Relaxed structures: amorphous C58H42 at 1.526 g/cm³

A learned potential made each cell by melting and quenching, and DFT then relaxed it at 0 K.

A cell of the glass, at a fixed density (C83H60), relaxed in r2SCAN+rVV10:
143
Lattice="10.4788 0 0 0 10.4788 0 0 0 10.4788" pbc="T T T"
C 3.075 7.999 0.038
H 1.882 1.984 0.06
C 6.799 8.749 0.22
C 5.071 4.212 0.299
C 1.593 6.048 0.289
H 10.456 0.833 0.429
C 7.444 4.887 0.382
C 9.858 5.124 0.412
H 8.678 7.673 0.458
C 2.858 2.067 0.552
H 5.738 2.139 0.668
H 4.062 10.318 0.685
H 4.333 6.321 0.807
H 6.18 9.419 0.821
H 2.978 1.13 1.083
H 2.485 4.078 1.08
C 7.956 8.235 1.06
H 1.039 9.219 1.233
C 3.003 8.465 1.465
C 2.754 3.164 1.591
C 1.674 5.991 1.702
H 8.127 10.324 1.702
C 4.926 4.49 1.82
C 7.404 4.896 1.813
C 9.805 5.412 1.801
C 4.261 6.027 1.845
H 7.584 7.506 1.788
C 8.607 9.35 1.811
C 1.927 9.232 1.856
H 1.892 2.923 2.225
H 5.046 1.543 2.275
C 4.161 8.432 2.348
C 2.879 6.093 2.388
C 3.969 3.46 2.496
C 6.235 4.598 2.48
C 8.603 5.297 2.523
C 0.495 5.827 2.464
C 4.875 7.135 2.724
H 5.967 7.203 2.707
C 9.64 9.277 2.655
H 10.191 8.348 2.778
C 1.997 10.151 2.948
C 4.382 9.598 3.032
C 4.652 2.173 3.075
C 3.333 0.059 3.249
H 3.566 3.97 3.375
C 10.024 10.437 3.466
C 0.915 0.372 3.584
H 6.268 4.529 3.563
H 5.311 9.744 3.576
H 5.52 2.48 3.661
C 3.589 1.34 3.784
C 8.578 5.793 3.838
C 0.487 6.191 3.833
C 2.891 6.399 3.763
H 7.504 9.682 3.787
H 6.901 0.828 3.961
C 4.338 6.652 4.123
C 9.039 0.641 4.17
H 4.798 5.663 4.214
C 7.633 0.117 4.365
H 7.625 5.868 4.356
C 1.249 1.432 4.481
C 9.704 6.276 4.482
C 1.712 6.556 4.456
C 2.596 1.867 4.62
C 9.37 1.832 4.878
H 7.346 2.588 4.958
C 0.241 2.182 5.153
C 8.361 2.7 5.322
H 4.326 8.427 5.311
C 4.637 7.393 5.427
H 5.037 2.467 5.502
C 2.913 2.912 5.537
H 1.698 6.919 5.475
H 5.726 7.417 5.597
C 4.294 3.222 5.709
H 9.866 8.04 5.667
C 9.588 6.987 5.79
C 7.303 10.282 5.831
H 6.27 9.936 5.925
C 4.639 4.486 6.039
H 5.674 4.818 6.046
C 0.549 3.233 6.095
C 8.653 3.671 6.234
H 8.567 6.952 6.17
H 7.955 9.486 6.202
C 1.938 3.626 6.257
H 3.903 9.731 6.304
H 10.403 10.087 6.377
H 7.424 0.665 6.491
C 3.633 5.372 6.492
H 7.855 4.311 6.586
H 10.251 6.575 6.554
C 3.878 6.761 6.587
H 1.531 0.263 6.707
C 9.941 3.836 6.782
H 1.263 8.997 6.785
C 2.39 4.824 6.932
C 0.817 9.973 7.002
H 4.108 1.466 7.239
H 7.124 6.121 7.313
C 3.964 9.816 7.379
C 3.352 7.387 7.72
C 4.077 0.612 7.903
H 9.554 1.225 7.993
C 1.805 5.488 8.044
H 6.35 7.54 8.002
C 9.981 4.442 8.12
C 3.703 8.707 8.2
C 6.855 6.603 8.262
H 9.027 9.061 8.347
H 7.914 3.945 8.416
H 0.652 1.76 8.539
C 0.447 10.107 8.47
C 2.518 6.6 8.58
C 10.342 1.021 8.735
C 0.622 5.067 8.737
H 4.914 5.719 8.71
H 10.417 8.005 8.659
H 7.789 6.84 8.774
C 8.798 4.386 8.853
C 9.982 8.986 8.882
H 3.551 2.852 9.14
C 5.943 5.734 9.056
H 1.361 10.017 9.075
C 4.062 0.814 9.286
H 5.944 2.701 9.508
C 3.669 8.923 9.609
H 7.142 9.312 9.825
C 3.922 2.167 9.92
C 2.42 6.895 9.977
H 9.774 9.026 9.951
C 9.778 1.217 10.137
C 0.532 5.385 10.122
C 4.009 10.19 10.097
C 8.677 4.801 10.191
C 6.186 5.002 10.161
H 8.826 0.692 10.253
H 9.596 2.274 10.35
H 4.141 4.543 10.301
C 5.263 2.74 10.367
H 6.156 7.939 10.353

A cell of the glass, at a fixed density (C83H60), relaxed in r2SCAN+rVV10:
143
Lattice="10.4788 0 0 0 10.4788 0 0 0 10.4788" pbc="T T T"
C 4.949 2.842 0.029
H 5.616 3.644 0.334
H 6.742 8.74 0.311
H 3.821 5.749 0.428
C 3.935 0.661 0.483
H 10.311 9.792 0.535
C 5.876 6.245 0.588
C 8.327 0.162 0.701
C 8.018 5.207 0.702
H 10.226 2.002 0.755
C 4.843 1.693 0.858
H 8.87 3.32 0.868
H 0.968 3.261 0.966
H 9.044 8.637 1
C 2.668 9.09 1.018
H 9.976 4.625 1.142
C 4.498 6.252 1.139
C 9.389 9.676 1.109
H 1.378 1.583 1.243
H 4.096 7.277 1.19
C 6.889 5.691 1.342
H 7.482 0.239 1.38
C 0.585 2.321 1.373
C 8.959 4.293 1.373
H 0.443 6.965 1.406
C 3.615 10.105 1.389
C 1.437 6.912 1.846
C 5.571 1.575 2.027
H 1.061 4.909 2.122
C 2.022 8.294 2.15
C 1.827 5.676 2.212
H 9.626 9.82 2.171
H 6.285 2.353 2.277
H 1.111 8.897 2.338
C 4.328 5.583 2.481
C 4.286 10.079 2.638
C 0.229 2.388 2.845
C 8.805 4.09 2.838
C 5.325 0.521 2.917
C 3.026 5.241 2.911
C 6.796 5.647 2.856
H 6.475 7.818 2.861
H 1.77 0.954 3.149
H 8.178 7.337 3.092
C 5.399 5.288 3.3
C 7.14 7.092 3.342
H 7.857 1.178 3.392
C 9.723 3.202 3.499
C 7.779 4.702 3.514
C 2.774 8.357 3.465
C 0.989 1.541 3.628
H 0.209 7.542 3.744
C 3.901 9.162 3.654
C 2.858 4.506 4.101
C 6.003 0.507 4.179
C 7.236 1.323 4.282
H 7.017 2.39 4.336
H 1.852 4.193 4.368
H 7.009 7.165 4.425
C 0.882 7.224 4.529
C 5.203 4.814 4.641
C 2.224 7.698 4.563
C 9.589 3.107 4.927
C 7.595 4.518 4.929
C 4.497 9.251 4.949
C 0.855 1.438 5.016
C 3.893 4.347 5.008
H 2.775 0.632 5.144
H 7.832 1.068 5.154
C 5.459 10.289 5.238
C 6.322 4.814 5.527
H 9.919 6.014 5.495
C 0.454 6.395 5.497
C 8.586 3.823 5.614
H 8.759 8.13 5.569
H 1.522 9.981 5.56
C 1.834 0.544 5.703
C 10.386 2.197 5.652
C 3.042 7.476 5.716
H 8.022 9.72 5.713
C 4.131 8.31 5.909
H 1.746 3.16 6.229
C 8.569 8.955 6.259
H 6.676 2.064 6.519
C 3.692 4.029 6.493
C 1.351 5.888 6.486
C 2.747 6.3 6.523
H 9.537 9.382 6.545
C 5.676 0.174 6.634
H 10.268 2.145 6.731
H 8.493 3.65 6.684
H 4.563 3.463 6.814
H 4.671 8.239 6.841
C 2.446 3.286 7.045
C 6.258 4.971 7.032
C 3.782 5.47 6.994
C 6.235 1.287 7.131
H 10.078 7.462 7.121
H 6.733 8.281 7.135
C 2.177 0.738 7.15
H 7.191 5.442 7.338
H 5.205 9.998 7.363
C 0.823 5.158 7.548
C 7.75 8.514 7.468
H 1.63 9.206 7.519
H 6.272 4.004 7.565
C 5.086 5.786 7.571
C 2.712 1.934 7.667
C 9.51 6.829 7.779
C 2.099 10.083 7.948
H 8.817 0.83 8.014
C 1.71 4.14 8.138
C 10.054 5.578 8.133
H 7.655 9.363 8.149
H 6.216 1.455 8.202
C 8.28 7.307 8.201
H 1.782 7.645 8.575
H 2.479 4.656 8.745
C 5.117 6.567 8.685
H 1.174 3.48 8.827
H 4.289 3.866 8.81
C 3.391 1.876 8.9
H 9.815 1.934 8.937
C 9.308 0.961 8.986
H 4.153 6.993 8.968
H 10.079 0.193 9.083
C 9.429 4.947 9.205
C 7.606 6.61 9.225
H 6.112 9.052 9.165
C 2.571 10.055 9.265
C 4.203 2.955 9.381
H 9.854 4.045 9.622
C 1.518 7.814 9.619
C 3.308 0.706 9.701
C 6.195 6.912 9.714
H 0.432 7.957 9.657
C 8.316 5.538 9.831
H 7.441 1.591 9.968
C 6.01 8.424 10.046
C 8.298 0.926 10.084
H 1.74 6.894 10.156
C 2.28 8.981 10.172
H 5.011 8.584 10.445

A cell of the glass, at a fixed density (C83H60), relaxed in r2SCAN+rVV10:
143
Lattice="10.4788 0 0 0 10.4788 0 0 0 10.4788" pbc="T T T"
C 6.968 1.718 0.075
C 6.741 4.131 0.061
C 0.201 0.224 0.187
C 3.372 2.774 0.262
C 0.334 1.68 0.485
H 1.883 7.434 0.453
H 4.651 9.016 0.69
C 7.32 6.393 0.843
C 8.093 7.55 0.804
C 5.255 9.928 0.814
C 4.372 0.679 0.914
C 2.742 5.534 0.856
H 6.35 1.744 0.958
H 2.486 9.266 0.971
H 6.356 3.977 1.077
H 0.503 4.229 1.066
C 2.327 6.82 1.225
H 0.061 8.776 1.156
H 8.264 9.583 1.439
C 0.432 9.778 1.371
C 3.536 3.306 1.55
H 6.515 6.295 1.567
C 0.166 2.226 1.686
H 8.735 4.455 1.698
C 3.245 4.658 1.85
C 1.884 9.616 1.803
C 7.995 8.613 1.866
C 0.223 3.68 1.971
H 2.294 0.111 2.075
C 4.514 1.212 2.184
C 5.842 9.849 2.231
H 10.331 10.117 2.233
H 10.431 1.576 2.533
C 4.092 2.481 2.538
C 9.409 4.278 2.535
H 10.292 6.252 2.468
C 2.394 7.295 2.563
H 8.773 8.383 2.609
C 6.691 8.737 2.612
H 1.014 3.877 2.709
H 8.248 2.503 2.911
C 1.953 8.633 2.918
C 5.373 0.412 3.007
C 3.434 5.144 3.164
C 9.741 5.62 3.172
C 8.686 3.325 3.498
H 8.846 6.159 3.489
C 3.001 6.431 3.513
C 6.325 7.874 3.566
H 1.799 0.554 3.682
C 4.377 2.968 3.823
H 6.913 4.626 3.77
H 6.957 7.04 3.849
C 4.052 4.281 4.13
H 10.37 5.468 4.06
H 5.382 7.978 4.087
H 1.392 2.548 4.174
H 9.406 2.878 4.195
C 1.424 9.081 4.176
C 5.636 0.887 4.335
C 7.646 4.018 4.308
C 1.307 10.425 4.437
H 7.557 0.033 4.554
H 10.155 1.092 4.678
C 5.026 2.067 4.754
C 3.158 6.892 4.913
H 1.052 8.354 4.885
H 3.418 7.956 4.971
H 8.955 8.669 5.127
C 6.676 0.233 5.178
C 1.378 2.221 5.22
C 0.577 0.918 5.32
H 2.439 2.031 5.443
C 4.33 4.79 5.438
H 2.148 6.851 5.362
H 9.737 7.106 5.364
C 7.627 3.959 5.634
H 6.375 9.744 5.59
C 3.995 6.059 5.78
H 7.585 6.308 5.793
H 1.341 4.272 5.906
C 9.113 7.856 5.853
H 6.983 0.89 5.99
C 4.959 2.501 6.118
C 0.884 3.304 6.083
H 8.341 3.341 6.16
H 6.909 4.484 6.245
C 7.836 7.232 6.295
C 4.684 3.802 6.417
C 10.386 0.73 6.657
H 1.705 7.806 6.7
H 9.675 8.266 6.694
H 4.169 6.448 6.774
H 2.918 9.842 6.766
H 4.862 0.501 6.928
H 8.445 9.869 6.924
H 10.16 10.199 6.958
C 10.46 3.155 7.074
H 1.249 5.559 7.205
C 4.85 1.54 7.258
H 2.677 1.707 7.301
C 6.994 7.63 7.264
C 9.871 1.801 7.366
H 6.152 6.971 7.473
C 1.782 8.285 7.667
C 2.613 9.421 7.724
C 4.32 4.158 7.758
C 0.351 5.529 7.813
C 10.099 4.328 7.887
C 7.914 9.873 7.856
H 5.662 1.669 7.984
C 3.519 1.85 7.989
H 4.474 5.158 8.145
C 7.068 8.799 8.12
C 8.785 1.728 8.367
C 3.568 3.289 8.444
C 0.089 6.647 8.607
C 7.977 0.538 8.667
C 0.938 7.803 8.653
C 9.039 4.213 8.798
C 3.01 10.054 8.917
C 8.401 2.934 9.024
C 3.407 0.886 9.115
H 2.545 5.711 9.185
C 6.221 8.849 9.246
H 5.54 8.019 9.426
C 9.428 6.568 9.492
H 0.842 8.42 9.538
C 8.677 5.364 9.577
C 3.074 3.718 9.728
C 7.111 0.531 9.823
H 2.91 9.442 9.806
H 0.861 10.448 9.831
H 5.843 4.275 9.913
C 7.412 2.898 10.047
C 2.741 5.028 10.003
H 0.543 2.336 10.117
H 9.526 8.604 10.12
C 6.237 9.919 10.109
H 9.665 0.059 10.283
C 9.057 7.651 10.295
C 3.707 1.412 10.412
C 7.582 5.345 10.466

A cell of the glass, at a fixed density (C82H60), relaxed in r2SCAN+rVV10:
142
Lattice="10.4389 0 0 0 10.4389 0 0 0 10.4389" pbc="T T T"
C 10.187 10.091 0.06
C 0.527 0.782 0.246
C 2.225 2.59 0.151
H 6.365 3.425 0.426
H 9.031 5.036 0.452
H 5.307 0.9 0.638
C 4.3 3.968 0.699
C 9.986 5.464 0.674
H 6.986 9.259 0.75
C 5.686 4.127 0.89
H 4.751 8.432 0.853
C 7.202 10.318 0.925
C 1.535 3.442 0.993
H 0.494 3.24 1.225
H 9.219 8.525 1.159
H 0.482 1.164 1.263
C 9.566 9.546 1.338
C 5.953 0.583 1.462
C 2.111 4.631 1.548
C 3.491 4.86 1.469
C 6.244 5.101 1.752
C 8.434 10.428 1.778
H 8.225 4.291 1.97
C 10.381 5.698 2.045
H 5.326 10.319 2.031
H 10.35 9.481 2.098
C 7.594 5.149 2.174
C 1.338 5.606 2.248
C 4.056 5.993 2.165
C 6.259 1.739 2.343
C 5.439 6.142 2.301
H 5.457 2.423 2.571
H 7.751 8.26 2.594
C 8.561 0.988 2.7
C 8.151 6.226 2.824
C 3.246 6.942 2.837
C 7.461 1.919 2.899
C 9.554 6.341 2.962
C 1.897 6.656 2.955
C 5.961 7.251 3.026
H 2.233 2.686 3.258
C 7.416 7.443 3.259
C 3.763 8.171 3.349
H 1.843 0.553 3.384
C 5.134 8.276 3.435
C 2.854 0.174 3.503
C 9.763 1.178 3.496
H 10.424 0.321 3.565
H 7.605 2.746 3.585
C 2.825 9.231 3.689
H 5.591 9.164 3.847
C 3.69 1.252 3.914
C 3.105 2.516 3.876
C 10.094 7.313 3.861
C 1.125 7.414 3.952
C 10.105 2.28 4.178
H 9.511 3.191 4.181
C 1.625 8.782 4.278
H 1.862 4.911 4.622
C 4.821 1.097 4.737
C 7.841 8.026 4.679
C 9.369 8.086 4.731
H 7.508 9.071 4.664
H 5.308 0.133 4.784
H 0.572 2.293 4.771
C 3.474 3.471 4.827
H 1.353 6.833 4.874
C 2.767 4.621 5.135
H 7.6 0.961 5.171
H 8.741 5.584 5.187
C 1.018 9.398 5.401
H 6.627 6.443 5.583
C 5.167 2.005 5.748
C 10.153 8.844 5.713
C 4.471 3.213 5.832
C 7.177 7.333 5.92
H 2.579 0.332 6.011
H 3.869 6.175 6.008
H 7.957 2.37 6.133
C 7.557 1.352 6.193
C 9.1 5.856 6.17
C 3.295 5.286 6.343
H 10.174 5.84 6.263
C 1.668 10.294 6.349
H 6.444 8.009 6.375
H 1.553 3.273 6.523
H 1.527 6.426 6.553
C 6.145 1.336 6.659
H 8.207 0.739 6.82
C 4.327 4.256 6.91
C 8.258 6.909 6.914
C 9.796 8.954 7.043
H 9.956 2.081 7.062
H 5.266 4.722 7.229
H 7.403 4.864 7.17
C 0.87 3.671 7.268
C 8.313 5.437 7.346
C 2.184 5.885 7.251
C 5.698 0.436 7.559
C 10.194 3.008 7.57
H 3.845 9.749 7.571
C 1.265 0.044 7.693
H 3.469 7.573 7.67
C 8.869 8.054 7.695
H 3.919 3.773 7.819
C 4.292 0.261 7.855
C 1.289 4.889 8.028
C 0.056 9.759 8.021
H 6.418 10.16 7.972
H 0.05 6.648 8.196
C 2.757 6.927 8.192
H 7.237 2.954 8.389
C 3.492 1.165 8.519
C 9.103 5.013 8.553
H 5.785 7.378 8.582
H 1.979 7.574 8.608
C 2.059 0.879 8.698
C 9.339 3.489 8.7
C 0.052 5.67 8.68
H 8.291 1.604 8.823
H 1.906 4.524 8.866
C 8.099 2.666 8.995
H 3.283 6.444 9.018
C 8.927 8.375 9.04
H 5.232 2.325 9.052
C 4.176 2.211 9.274
C 9.896 9.444 9.268
H 8.488 5.335 9.397
H 9.972 3.397 9.597
C 5.602 7.287 9.658
H 5.132 6.317 9.836
H 8.411 7.852 9.831
C 1.552 1.41 9.914
H 3.727 8.398 9.866
H 5.161 9.401 9.883
H 7.833 2.77 10.049
C 0.341 5.883 10.115
H 6.576 7.246 10.152
C 4.765 8.437 10.201
C 3.612 2.93 10.307
H 7.458 0.271 10.365
H 1.286 6.362 10.351

A cell of the glass, at a fixed density (C83H60), relaxed in r2SCAN+rVV10:
143
Lattice="10.4788 0 0 0 10.4788 0 0 0 10.4788" pbc="T T T"
C 10.014 7.526 0.049
H 5.94 0.223 0.072
H 7.901 1.104 0.234
H 4.386 9.05 0.244
C 3.468 9.614 0.164
C 10.411 2.741 0.312
C 3.948 4.481 0.336
C 1.499 5.968 0.29
H 0.234 8.335 0.252
H 6.043 2.739 0.373
H 5.963 7.489 0.502
H 1.613 4.93 0.59
H 4.118 6.579 0.79
C 1.951 0.817 0.992
H 1.749 6.573 1.17
C 3.034 10.422 1.235
C 5.843 3.154 1.36
C 4.864 4.208 1.443
C 0.64 2.824 1.582
C 1.544 1.774 1.938
H 0 4.787 2.116
H 4.91 8.739 2.082
H 7.301 1.924 2.194
H 9.245 9.337 2.193
H 8.515 0.436 2.414
C 6.537 2.665 2.413
C 0.589 3.928 2.417
C 4.988 5.212 2.399
H 7.135 5.276 2.5
C 3.709 10.475 2.509
H 4.118 5.839 2.583
C 4.929 9.674 2.638
C 6.215 5.747 2.848
H 0.956 6.242 2.875
H 2.764 7.84 2.91
C 8.673 9.947 2.903
H 8.354 7.379 3.029
C 7.354 9.232 3.139
C 2.086 1.695 3.236
C 7.394 7.865 3.21
C 6.119 10.012 3.196
C 6.265 7.017 3.356
C 3.164 0.799 3.498
H 6.194 0.522 3.634
C 1.267 3.931 3.645
H 5.33 7.47 3.681
C 6.333 2.997 3.848
C 1.592 6.302 3.753
C 2.211 7.652 3.843
H 0.103 10.355 3.822
H 1.448 8.44 3.878
H 5.344 3.432 4.017
C 1.686 2.7 4.156
H 7.068 3.725 4.22
C 9.554 10.16 4.15
C 1.73 5.109 4.399
H 3.639 0.833 4.471
H 6.439 2.119 4.49
H 2.91 7.814 4.657
H 9.571 9.221 4.718
H 7.997 1.014 4.9
C 9.058 0.805 5.006
H 9.874 6.237 5.241
H 3.89 6.309 5.439
H 10.142 4.228 5.476
H 1.057 0.469 5.612
C 1.594 2.562 5.581
C 2.408 4.836 5.697
H 6.551 8.539 5.679
C 9.736 1.611 5.842
H 0.757 7.523 5.788
H 4.271 9.314 5.769
C 9.237 4.049 6.038
C 9.157 6.386 6.047
C 0.766 1.413 6.081
H 4.769 3.528 6.149
H 5.839 6.508 6.084
C 3.399 5.658 6.158
H 7.14 10.138 6.223
C 8.442 5.176 6.342
C 5.021 9.924 6.26
C 8.938 2.747 6.424
C 1.991 3.593 6.407
C 6.381 9.357 6.375
H 3.617 1.004 6.507
H 2.742 7.96 6.467
C 0.21 8.049 6.563
C 4.649 0.694 6.661
C 7.132 5.003 6.847
C 9.405 7.507 6.788
C 5.576 1.674 7.044
C 7.665 2.614 7.017
C 5.351 3.149 6.995
C 6.744 3.691 6.99
C 6.195 6.182 7.07
H 0.907 1.301 7.152
C 2.402 8.586 7.277
H 6.822 6.995 7.439
C 1.006 8.849 7.354
H 6.585 8.987 7.389
C 6.887 1.47 7.515
C 3.759 5.781 7.55
H 8.826 7.782 7.664
C 2.245 3.223 7.783
H 8.997 9.962 7.774
H 4.787 3.412 7.897
H 1.651 5.727 7.936
H 2.291 2.156 7.985
C 5.013 6.032 8.01
H 4.257 8.476 8.278
C 3.252 8.878 8.288
C 0.583 9.802 8.345
C 9.791 10.345 8.403
C 2.577 5.517 8.481
C 7.016 0.907 8.833
C 2.652 4.049 8.777
H 5.387 10.036 9.012
H 9.347 3.378 9.151
C 9.481 0.896 9.303
C 1.511 10.188 9.34
H 4.949 1.19 9.426
H 6.172 8.08 9.353
C 2.783 9.569 9.444
C 5.758 0.457 9.499
C 5.276 6.074 9.501
H 2.576 7.356 9.543
C 8.097 1.058 9.642
H 5.81 5.135 9.7
H 7.559 4.692 9.788
C 2.628 6.3 9.761
C 3.334 3.6 9.972
C 8.227 5.521 9.999
C 6.261 7.178 9.971
C 0.007 1.439 10.126
C 9.823 3.74 10.061
C 7.737 6.816 10.074
H 3.367 2.531 10.17
C 9.581 5.184 10.221
C 1.175 0.681 10.29
C 8.67 7.829 10.342
C 3.966 5.944 10.395
H 8.337 8.863 10.403
C 0.038 6.218 10.464
